Relaxed crystal structures

Ba2YUO6 (Fm-3m), relaxed in r2SCAN:
{"group": "Fm-3m", "cell": {"a": 8.744}, "sites": [["Ba", "8c", 0.25, 0.25, 0.25], ["Y", "4a", 0, 0, 0], ["U", "4b", 0.5, 0.5, 0.5], ["O", "24e", 0.255, 0, 0]]}

Ra2YNbO6 (Fm-3m), relaxed in r2SCANh:
{"group": "Fm-3m", "cell": {"a": 8.521}, "sites": [["Ra", "8c", 0.25, 0.25, 0.25], ["Y", "4a", 0, 0, 0], ["Nb", "4b", 0.5, 0.5, 0.5], ["O", "24e", 0.2651, 0, 0]]}

Ra2YAuO6 (Fm-3m), relaxed in r2SCAN:
{"group": "Fm-3m", "cell": {"a": 8.48}, "sites": [["Ra", "8c", 0.25, 0.25, 0.25], ["Y", "4a", 0, 0, 0], ["Au", "4b", 0.5, 0.5, 0.5], ["O", "24e", 0.2624, 0, 0]]}

Ra2YTaO6 (Fm-3m), relaxed in r2SCAN:
{"group": "Fm-3m", "cell": {"a": 8.539}, "sites": [["Ra", "8c", 0.25, 0.25, 0.25], ["Y", "4a", 0, 0, 0], ["Ta", "4b", 0.5, 0.5, 0.5], ["O", "24e", 0.2651, 0, 0]]}
